Relaxed structures from a DFT study of a Si vacancy near the interface of pseudomorphic Si0.5Ge0.5 on Si(001)

They can include metastable forms and reference structures, such as a clean host or a free molecule. Learned potentials proposed many of the starting structures, and made any amorphous part.

A periodic cell (Ge60Si179, charge +2), relaxed in r2SCAN:
239
Lattice="12.174 0 0 0 12.174 0 0 0 33.1968" pbc="T T T"
Ge 7.913 0.595 0.701
Si 11.594 1.818 0.684
Si 3.048 3.023 0.741
Si 6.676 4.265 0.683
Ge 10.345 5.472 0.673
Ge 1.835 6.672 0.719
Si 5.463 7.963 0.696
Ge 9.118 9.161 0.71
Ge 0.629 10.313 0.703
Si 4.27 11.57 0.732
Ge 0.025 0.021 2.122
Si 3.656 1.206 2.119
Ge 7.252 2.454 2.121
Ge 10.998 3.635 2.107
Si 2.416 4.824 2.118
Ge 6.073 6.112 2.064
Ge 9.785 7.319 2.141
Si 1.226 8.5 2.126
Si 4.89 9.761 2.106
Si 8.48 10.962 2.139
Si 1.869 0.608 3.517
Si 5.447 1.791 3.526
Ge 9.136 3.039 3.527
Si 0.632 4.263 3.526
Ge 4.232 5.48 3.514
Ge 7.902 6.726 3.535
Si 11.642 7.881 3.526
Ge 3.053 9.144 3.514
Si 6.682 10.36 3.518
Ge 10.323 11.553 3.516
Ge 1.229 2.429 4.934
Si 0.036 6.073 4.901
Si 3.639 7.31 4.918
Si 7.281 8.561 4.91
Ge 10.991 9.697 4.923
Si 2.455 10.994 4.913
Si 6.077 12.169 4.91
Ge 9.731 1.211 5.002
Ge 4.864 3.622 4.951
Ge 8.504 4.874 4.974
Si 7.852 0.615 6.328
Ge 1.853 6.662 6.348
Ge 5.473 7.908 6.304
Ge 9.123 9.075 6.335
Si 4.258 11.585 6.278
Si 11.595 1.811 6.37
Si 3.032 3.059 6.362
Si 6.692 4.22 6.357
Ge 10.409 5.482 6.352
Ge 0.643 10.41 6.356
Ge 3.627 1.207 7.725
Si 7.27 2.415 7.72
Si 11.03 3.633 7.711
Ge 4.84 9.781 7.72
Ge 8.546 10.983 7.726
Si 0.004 0.042 7.8
Si 2.479 4.841 7.774
Ge 6.082 6.054 7.757
Si 9.72 7.267 7.783
Ge 1.199 8.523 7.774
Ge 9.166 3.033 9.039
Si 5.456 1.844 9.102
Si 7.911 6.684 9.141
Si 10.366 11.556 9.143
Si 1.816 0.619 9.179
Ge 0.643 4.24 9.181
Si 4.28 5.425 9.175
Ge 11.517 7.906 9.218
Ge 3.044 9.148 9.213
Ge 6.71 10.358 9.153
Ge 9.715 1.215 10.54
Si 4.87 3.594 10.539
Ge 8.498 4.831 10.517
Ge 6.114 0.081 10.554
Si 1.268 2.416 10.6
Si 0.019 6.068 10.59
Ge 3.664 7.237 10.597
Ge 7.315 8.494 10.583
Si 10.904 9.783 10.571
Si 2.418 11.007 10.563
Ge 0.591 10.386 11.949
Si 7.815 0.977 11.974
Ge 11.57 1.842 11.978
Si 3.09 3.019 11.971
Ge 6.817 3.792 11.974
Ge 10.322 5.515 11.957
Si 1.819 6.62 11.982
Si 5.535 7.758 11.975
Si 9.083 9.318 11.97
Ge 4.268 11.579 11.965
Ge 1.216 8.488 13.334
Ge 4.936 9.657 13.335
Si 8.508 11.226 13.321
Si 0.04 0.033 13.385
Si 3.87 1.297 13.377
Ge 10.728 3.618 13.436
Si 2.378 4.801 13.364
Ge 6.107 5.836 13.368
Ge 9.643 7.412 13.352
Ge 1.948 0.656 14.728
Si 0.521 4.237 14.743
Si 10.37 11.62 14.738
Ge 5.837 1.956 14.777
Si 8.753 2.965 14.794
Si 4.2 5.403 14.776
Si 7.882 6.641 14.768
Ge 11.526 7.958 14.785
Ge 3.08 9.073 14.777
Ge 6.763 10.421 14.752
Si 6.114 0.034 16.193
Ge 9.691 1.242 16.163
Ge 1.215 2.469 16.171
Si 4.887 3.664 16.185
Si 8.477 4.854 16.168
Ge 12.156 6.066 16.167
Si 3.664 7.237 16.163
Ge 7.311 8.502 16.154
Si 10.928 9.81 16.15
Ge 2.462 10.959 16.177
Si 10.313 5.444 17.545
Si 1.845 6.689 17.545
Si 5.454 7.907 17.542
Si 9.155 9.138 17.544
Si 0.58 10.366 17.533
Si 7.901 0.58 17.599
Si 11.552 1.844 17.562
Si 3.074 3.051 17.558
Si 6.673 4.304 17.571
Si 4.294 11.594 17.558
Si 12.158 0.007 18.907
Si 3.652 1.227 18.921
Si 7.292 2.448 18.909
Si 10.942 3.653 18.926
Si 2.442 4.876 18.917
Si 6.077 6.116 18.937
Si 9.738 7.299 18.895
Si 1.208 8.529 18.884
Si 4.87 9.745 18.902
Si 8.52 10.933 18.936
Si 1.817 0.616 20.27
Si 5.477 1.839 20.283
Si 9.116 3.043 20.282
Si 0.61 4.265 20.273
Si 4.257 5.492 20.289
Si 7.918 6.711 20.277
Si 11.569 7.904 20.259
Si 3.033 9.146 20.256
Si 6.69 10.336 20.284
Si 10.346 11.563 20.283
Si 6.081 0.003 21.633
Si 9.729 1.218 21.64
Si 1.209 2.439 21.634
Si 4.864 3.663 21.645
Si 8.517 4.879 21.636
Si 12.173 6.091 21.635
Si 3.639 7.323 21.634
Si 7.302 8.523 21.65
Si 10.956 9.732 21.63
Si 2.425 10.963 21.63
Si 7.907 0.608 23
Si 11.559 1.83 22.997
Si 3.037 3.049 22.998
Si 6.694 4.269 23.001
Si 10.346 5.483 22.996
Si 1.822 6.705 22.998
Si 5.471 7.916 23
Si 9.133 9.132 23.001
Si 0.605 10.348 22.995
Si 4.255 11.57 22.992
Si 12.166 0.004 24.356
Si 3.645 1.223 24.355
Si 7.3 2.439 24.357
Si 10.951 3.658 24.359
Si 2.428 4.877 24.358
Si 6.079 6.092 24.363
Si 9.736 7.307 24.362
Si 1.21 8.528 24.362
Si 4.863 9.746 24.356
Si 8.518 10.96 24.361
Si 1.821 0.614 25.716
Si 5.475 1.829 25.715
Si 9.129 3.045 25.72
Si 0.604 4.269 25.719
Si 4.256 5.479 25.721
Si 7.91 6.697 25.721
Si 11.561 7.918 25.725
Si 3.04 9.135 25.718
Si 6.692 10.348 25.718
Si 10.344 11.569 25.722
Si 6.082 0.004 27.076
Si 9.736 1.223 27.084
Si 1.214 2.443 27.078
Si 4.867 3.653 27.079
Si 8.517 4.87 27.082
Si 12.169 6.094 27.085
Si 3.644 7.308 27.077
Si 7.299 8.524 27.08
Si 10.95 9.746 27.085
Si 2.431 10.964 27.076
Si 7.908 0.611 28.439
Si 11.569 1.83 28.441
Si 3.044 3.047 28.439
Si 6.694 4.257 28.443
Si 10.345 5.479 28.443
Si 1.824 6.701 28.443
Si 5.473 7.909 28.435
Si 9.123 9.135 28.444
Si 0.61 10.356 28.437
Si 4.259 11.568 28.436
Si 0.01 0.009 29.803
Si 3.65 1.222 29.799
Si 7.297 2.432 29.808
Si 10.958 3.655 29.805
Si 2.438 4.876 29.801
Si 6.077 6.084 29.798
Si 9.727 7.306 29.801
Si 1.216 8.535 29.799
Si 4.866 9.739 29.789
Si 8.516 10.965 29.804
Si 11.56 7.919 31.148
Si 1.84 0.607 31.172
Si 5.468 1.828 31.171
Si 9.132 3.038 31.161
Si 0.621 4.253 31.16
Si 4.261 5.479 31.172
Si 7.898 6.696 31.161
Si 3.049 9.134 31.158
Si 6.685 10.35 31.155
Si 10.355 11.575 31.151
Si 9.767 1.225 32.526
Si 1.239 2.438 32.538
Si 4.847 3.649 32.543
Si 8.483 4.858 32.509
Si 0.005 6.093 32.489
Si 3.667 7.32 32.522
Si 7.277 8.525 32.518
Si 10.954 9.75 32.502
Si 2.474 10.961 32.532
Si 6.058 12.166 32.52

A periodic cell (Ge60Si179), relaxed in HSE06:
239
Lattice="12.174 0 0 0 12.174 0 0 0 33.1968" pbc="T T T"
Ge 7.91 0.597 0.694
Si 11.592 1.819 0.675
Si 3.044 3.02 0.733
Si 6.671 4.266 0.674
Ge 10.342 5.474 0.665
Ge 1.834 6.668 0.711
Si 5.464 7.967 0.688
Ge 9.117 9.164 0.703
Ge 0.629 10.312 0.695
Si 4.271 11.571 0.725
Ge 0.026 0.019 2.11
Si 3.655 1.204 2.108
Ge 7.249 2.454 2.112
Ge 10.996 3.632 2.096
Si 2.414 4.816 2.109
Ge 6.072 6.112 2.054
Ge 9.79 7.319 2.133
Si 1.229 8.496 2.116
Si 4.893 9.763 2.097
Si 8.481 10.962 2.129
Si 1.868 0.609 3.508
Si 5.44 1.79 3.518
Ge 9.13 3.043 3.523
Si 0.625 4.265 3.514
Ge 4.225 5.479 3.502
Ge 7.899 6.731 3.527
Si 11.646 7.883 3.516
Ge 3.052 9.147 3.504
Si 6.682 10.364 3.51
Ge 10.321 11.553 3.512
Ge 1.225 2.429 4.921
Ge 4.86 3.621 4.942
Si 0.041 6.075 4.887
Si 3.641 7.31 4.906
Si 7.285 8.566 4.895
Ge 11 9.695 4.913
Si 2.455 10.996 4.901
Si 6.073 12.17 4.897
Ge 9.726 1.21 4.992
Ge 8.505 4.877 4.967
Si 7.843 0.615 6.319
Si 6.688 4.222 6.347
Ge 10.412 5.49 6.339
Ge 1.85 6.668 6.337
Ge 5.47 7.913 6.287
Ge 9.125 9.077 6.323
Si 4.253 11.588 6.265
Si 11.593 1.81 6.361
Si 3.023 3.063 6.352
Ge 0.645 10.415 6.355
Ge 3.615 1.206 7.708
Si 7.262 2.415 7.703
Si 11.038 3.635 7.692
Ge 6.085 6.061 7.742
Ge 4.843 9.784 7.706
Ge 8.548 10.981 7.71
Si 0.001 0.046 7.797
Si 2.48 4.846 7.764
Si 9.725 7.271 7.772
Ge 1.201 8.525 7.779
Ge 9.171 3.037 9.009
Si 5.442 1.846 9.081
Si 7.913 6.692 9.125
Ge 6.708 10.361 9.145
Si 10.361 11.559 9.137
Si 1.81 0.624 9.18
Ge 0.645 4.24 9.177
Si 4.277 5.429 9.158
Ge 11.51 7.908 9.222
Ge 3.048 9.153 9.216
Ge 6.117 0.089 10.535
Ge 9.714 1.222 10.52
Si 4.868 3.597 10.515
Ge 8.498 4.835 10.488
Si 1.27 2.417 10.609
Si 0.014 6.062 10.595
Ge 3.671 7.232 10.598
Ge 7.318 8.497 10.579
Si 10.901 9.79 10.573
Si 2.425 11.017 10.567
Si 7.798 1.044 11.944
Ge 6.833 3.744 11.921
Ge 11.559 1.846 11.982
Si 3.104 3.02 11.971
Ge 10.303 5.516 11.959
Si 1.816 6.613 11.983
Si 5.546 7.728 11.981
Si 9.069 9.348 11.974
Ge 0.59 10.394 11.952
Ge 4.282 11.584 11.969
Ge 1.218 8.486 13.338
Ge 4.95 9.648 13.335
Si 8.502 11.275 13.32
Si 0.053 0.043 13.396
Si 3.924 1.314 13.387
Ge 10.669 3.604 13.448
Si 2.366 4.789 13.371
Ge 6.119 5.787 13.373
Ge 9.632 7.425 13.356
Ge 1.979 0.671 14.73
Si 0.491 4.224 14.745
Si 10.37 11.633 14.744
Ge 5.912 1.978 14.829
Si 8.673 2.932 14.842
Si 4.195 5.384 14.785
Si 7.878 6.625 14.78
Ge 11.518 7.96 14.792
Ge 3.085 9.069 14.783
Ge 6.767 10.43 14.759
Si 6.12 0.029 16.225
Ge 9.688 1.236 16.195
Ge 1.217 2.468 16.184
Si 4.889 3.663 16.216
Si 8.472 4.847 16.196
Ge 12.154 6.062 16.175
Si 3.669 7.226 16.169
Ge 7.313 8.499 16.16
Si 10.925 9.817 16.159
Ge 2.468 10.96 16.186
Si 0.578 10.368 17.54
Si 7.904 0.563 17.632
Si 11.553 1.84 17.579
Si 3.073 3.051 17.577
Si 6.669 4.313 17.601
Si 10.311 5.436 17.561
Si 1.845 6.684 17.552
Si 5.452 7.905 17.553
Si 9.155 9.133 17.555
Si 4.294 11.593 17.578
Si 12.16 0.003 18.923
Si 3.651 1.225 18.938
Si 7.293 2.445 18.925
Si 10.949 3.65 18.943
Si 2.447 4.876 18.932
Si 9.743 7.294 18.907
Si 1.21 8.527 18.889
Si 4.87 9.74 18.915
Si 6.079 6.122 18.959
Si 8.523 10.919 18.961
Si 1.816 0.611 20.283
Si 5.477 1.837 20.295
Si 9.119 3.04 20.293
Si 0.614 4.263 20.285
Si 4.256 5.493 20.305
Si 7.922 6.712 20.291
Si 11.572 7.901 20.267
Si 3.031 9.142 20.265
Si 6.688 10.326 20.299
Si 10.35 11.556 20.297
Si 9.733 1.212 21.649
Si 1.214 2.436 21.644
Si 8.521 4.875 21.644
Si 0.004 6.089 21.643
Si 3.64 7.322 21.645
Si 10.963 9.726 21.641
Si 2.429 10.958 21.639
Si 6.084 12.172 21.641
Si 4.867 3.66 21.655
Si 7.305 8.518 21.665
Si 7.909 0.603 23.005
Si 11.561 1.827 23.003
Si 3.039 3.045 23.005
Si 6.697 4.266 23.007
Si 10.35 5.48 23.001
Si 1.823 6.703 23.007
Si 5.471 7.913 23.008
Si 9.137 9.13 23.009
Si 0.608 10.344 23.003
Si 4.256 11.566 22.998
Si 12.171 0 24.36
Si 3.65 1.218 24.359
Si 7.305 2.434 24.36
Si 10.956 3.654 24.362
Si 2.432 4.872 24.362
Si 6.082 6.087 24.367
Si 9.741 7.302 24.366
Si 1.215 8.524 24.368
Si 4.868 9.742 24.361
Si 8.524 10.956 24.366
Si 1.824 0.612 25.717
Si 5.478 1.825 25.716
Si 9.131 3.042 25.721
Si 0.607 4.266 25.721
Si 4.258 5.475 25.723
Si 7.913 6.694 25.723
Si 11.563 7.915 25.727
Si 3.043 9.132 25.72
Si 6.695 10.345 25.72
Si 10.347 11.567 25.724
Si 6.087 -0.001 27.075
Si 9.74 1.219 27.084
Si 1.218 2.439 27.078
Si 4.871 3.648 27.079
Si 8.521 4.866 27.081
Si -0.001 6.09 27.085
Si 3.649 7.304 27.076
Si 7.303 8.52 27.08
Si 10.954 9.742 27.085
Si 2.435 10.96 27.075
Si 7.909 0.608 28.437
Si 11.57 1.828 28.439
Si 3.046 3.045 28.438
Si 6.696 4.254 28.441
Si 10.346 5.476 28.441
Si 1.827 6.7 28.442
Si 5.475 7.906 28.432
Si 9.125 9.133 28.442
Si 0.612 10.354 28.435
Si 4.261 11.566 28.433
Si 0.014 0.005 29.798
Si 3.652 1.218 29.795
Si 7.3 2.427 29.805
Si 10.96 3.65 29.801
Si 2.441 4.873 29.798
Si 6.08 6.08 29.795
Si 9.729 7.302 29.797
Si 1.219 8.532 29.795
Si 4.87 9.734 29.783
Si 8.519 10.962 29.8
Si 11.561 7.919 31.141
Si 6.685 10.348 31.149
Si 10.357 11.575 31.145
Si 1.84 0.606 31.168
Si 5.467 1.827 31.165
Si 9.131 3.036 31.155
Si 0.621 4.253 31.154
Si 4.262 5.478 31.168
Si 7.897 6.695 31.155
Si 3.052 9.133 31.152
Si 9.769 1.221 32.516
Si 1.239 2.434 32.53
Si 4.846 3.646 32.536
Si 8.483 4.854 32.501
Si 0.006 6.09 32.479
Si 3.671 7.319 32.517
Si 7.279 8.523 32.51
Si 10.956 9.747 32.491
Si 2.478 10.958 32.523
Si 6.059 12.163 32.512

A periodic cell (Ge60Si179, charge -1, net moment 1 μB), relaxed in HSE06:
239
Lattice="12.174 0 0 0 12.174 0 0 0 33.1968" pbc="T T T"
Ge 7.909 0.597 0.698
Si 11.59 1.819 0.679
Si 3.044 3.022 0.736
Si 6.67 4.268 0.677
Ge 10.341 5.474 0.67
Ge 1.832 6.669 0.715
Si 5.463 7.968 0.692
Ge 9.116 9.163 0.707
Ge 0.628 10.312 0.7
Si 4.27 11.571 0.729
Ge 0.023 0.019 2.116
Si 3.655 1.205 2.112
Ge 7.248 2.455 2.116
Ge 10.993 3.631 2.101
Si 2.413 4.818 2.115
Ge 6.071 6.114 2.06
Ge 9.787 7.32 2.139
Si 1.228 8.497 2.123
Si 4.892 9.764 2.103
Si 8.479 10.961 2.134
Si 1.867 0.611 3.513
Si 5.44 1.791 3.524
Ge 9.127 3.044 3.531
Si 0.624 4.265 3.519
Ge 4.225 5.481 3.51
Ge 7.897 6.733 3.536
Si 11.643 7.885 3.524
Ge 3.052 9.147 3.512
Si 6.681 10.364 3.517
Ge 10.319 11.553 3.52
Ge 1.224 2.429 4.928
Si 0.039 6.075 4.892
Si 3.644 7.312 4.917
Si 7.283 8.567 4.908
Ge 10.995 9.697 4.925
Si 2.454 10.998 4.908
Si 6.074 12.171 4.904
Ge 9.723 1.21 5.001
Ge 4.86 3.622 4.95
Ge 8.501 4.878 4.975
Si 7.841 0.617 6.332
Ge 10.409 5.492 6.346
Ge 1.849 6.665 6.342
Ge 5.472 7.913 6.307
Ge 9.119 9.084 6.341
Si 4.253 11.587 6.271
Si 11.59 1.813 6.369
Si 3.023 3.062 6.36
Si 6.687 4.221 6.36
Ge 0.642 10.421 6.362
Ge 3.619 1.204 7.715
Si 7.261 2.416 7.718
Si 11.032 3.637 7.698
Ge 4.848 9.79 7.722
Ge 8.542 10.989 7.734
Si 12.168 0.05 7.809
Si 2.48 4.844 7.771
Ge 6.087 6.056 7.764
Si 9.721 7.272 7.783
Ge 1.2 8.527 7.778
Ge 9.17 3.042 9.024
Si 5.441 1.843 9.096
Si 7.92 6.686 9.149
Si 1.811 0.622 9.181
Ge 0.64 4.242 9.178
Si 4.275 5.416 9.176
Ge 11.51 7.917 9.223
Ge 3.046 9.147 9.218
Ge 6.7 10.378 9.179
Si 10.354 11.579 9.161
Si 4.871 3.585 10.539
Ge 8.503 4.829 10.519
Ge 6.11 0.108 10.579
Ge 9.697 1.239 10.556
Si 1.27 2.417 10.604
Si 0.023 6.075 10.591
Ge 3.679 7.231 10.603
Ge 7.318 8.499 10.592
Si 10.892 9.795 10.579
Si 2.415 11.008 10.565
Si 7.779 1.096 12.002
Ge 11.569 1.859 11.984
Si 3.092 3.001 11.975
Ge 6.842 3.715 11.953
Ge 10.331 5.524 11.963
Si 1.826 6.614 11.984
Si 5.552 7.716 11.994
Si 9.062 9.364 11.988
Ge 0.58 10.392 11.954
Ge 4.251 11.581 11.978
Ge 1.219 8.486 13.339
Ge 4.94 9.641 13.334
Si 8.47 11.289 13.338
Si 12.172 0.029 13.396
Si 3.814 1.276 13.417
Si 2.423 4.802 13.369
Ge 6.149 5.777 13.388
Ge 9.644 7.434 13.355
Ge 10.799 3.651 13.468
Ge 1.897 0.644 14.726
Ge 5.826 1.94 14.704
Si 8.815 2.973 14.734
Si 0.579 4.251 14.745
Si 4.231 5.374 14.793
Si 7.906 6.621 14.785
Ge 11.525 7.963 14.796
Ge 3.082 9.063 14.787
Ge 6.739 10.436 14.769
Si 10.337 11.633 14.752
Si 6.066 0.061 16.194
Ge 9.7 1.274 16.173
Ge 1.22 2.466 16.189
Si 4.885 3.603 16.181
Si 8.52 4.821 16.163
Ge 12.172 6.066 16.178
Si 3.678 7.217 16.166
Ge 7.314 8.498 16.151
Si 10.92 9.819 16.158
Ge 2.454 10.956 16.186
Si 6.683 4.282 17.541
Si 5.458 7.897 17.548
Si 0.573 10.364 17.543
Si 7.885 0.585 17.575
Si 11.553 1.837 17.577
Si 3.081 3.051 17.572
Si 10.317 5.443 17.555
Si 1.855 6.686 17.556
Si 9.151 9.135 17.551
Si 4.291 11.581 17.574
Si 12.167 0.006 18.922
Si 3.652 1.22 18.932
Si 7.296 2.443 18.904
Si 10.951 3.652 18.937
Si 2.446 4.868 18.929
Si 6.09 6.091 18.921
Si 9.75 7.297 18.902
Si 1.212 8.526 18.891
Si 4.865 9.732 18.91
Si 8.514 10.944 18.925
Si 1.822 0.608 20.282
Si 5.481 1.834 20.281
Si 9.118 3.039 20.28
Si 0.612 4.264 20.283
Si 4.266 5.485 20.287
Si 7.92 6.703 20.271
Si 11.572 7.903 20.267
Si 3.033 9.136 20.266
Si 6.691 10.331 20.28
Si 10.342 11.56 20.279
Si 9.732 1.214 21.639
Si 1.214 2.435 21.64
Si 4.87 3.656 21.644
Si 8.521 4.873 21.634
Si 0.003 6.088 21.641
Si 3.646 7.312 21.635
Si 7.306 8.517 21.644
Si 10.96 9.732 21.63
Si 2.432 10.956 21.638
Si 6.086 12.171 21.631
Si 7.909 0.603 22.997
Si 11.56 1.826 22.997
Si 3.041 3.045 22.998
Si 6.697 4.265 22.999
Si 10.347 5.479 22.996
Si 1.826 6.698 23
Si 5.475 7.913 22.997
Si 9.135 9.127 22.997
Si 0.606 10.346 22.996
Si 4.261 11.565 22.993
Si 12.171 0 24.356
Si 3.652 1.218 24.354
Si 7.305 2.433 24.355
Si 10.955 3.653 24.357
Si 2.433 4.87 24.358
Si 6.084 6.088 24.36
Si 9.739 7.302 24.36
Si 1.215 8.523 24.36
Si 4.87 9.74 24.355
Si 8.523 10.953 24.358
Si 1.825 0.612 25.713
Si 5.478 1.825 25.713
Si 9.13 3.041 25.717
Si 0.606 4.264 25.717
Si 4.259 5.476 25.718
Si 7.912 6.694 25.718
Si 11.564 7.914 25.721
Si 3.043 9.132 25.714
Si 6.695 10.344 25.716
Si 10.346 11.565 25.719
Si 9.739 1.217 27.081
Si 1.218 2.439 27.075
Si 4.871 3.649 27.076
Si 8.52 4.865 27.079
Si 12.172 6.089 27.081
Si 3.648 7.304 27.073
Si 7.303 8.519 27.077
Si 10.954 9.74 27.081
Si 2.435 10.96 27.071
Si 6.087 12.173 27.072
Si 7.908 0.608 28.436
Si 11.569 1.827 28.437
Si 3.045 3.046 28.436
Si 6.695 4.254 28.44
Si 10.345 5.476 28.44
Si 1.826 6.7 28.439
Si 5.474 7.906 28.43
Si 9.125 9.132 28.44
Si 0.612 10.353 28.432
Si 4.26 11.566 28.431
Si 0.013 0.004 29.797
Si 3.652 1.218 29.794
Si 7.299 2.427 29.804
Si 10.959 3.65 29.8
Si 2.44 4.873 29.797
Si 6.079 6.08 29.794
Si 9.729 7.301 29.797
Si 1.219 8.532 29.794
Si 4.869 9.734 29.783
Si 8.519 10.961 29.799
Si 11.56 7.918 31.142
Si 6.684 10.348 31.149
Si 10.356 11.574 31.146
Si 1.839 0.606 31.169
Si 5.466 1.827 31.166
Si 9.13 3.036 31.156
Si 0.62 4.253 31.154
Si 4.26 5.479 31.169
Si 7.896 6.695 31.156
Si 3.051 9.134 31.153
Si 9.768 1.22 32.518
Si 1.238 2.434 32.532
Si 4.845 3.647 32.538
Si 8.482 4.854 32.503
Si 0.004 6.09 32.482
Si 3.67 7.319 32.519
Si 7.277 8.523 32.512
Si 10.955 9.746 32.494
Si 2.477 10.958 32.526
Si 6.058 12.163 32.513
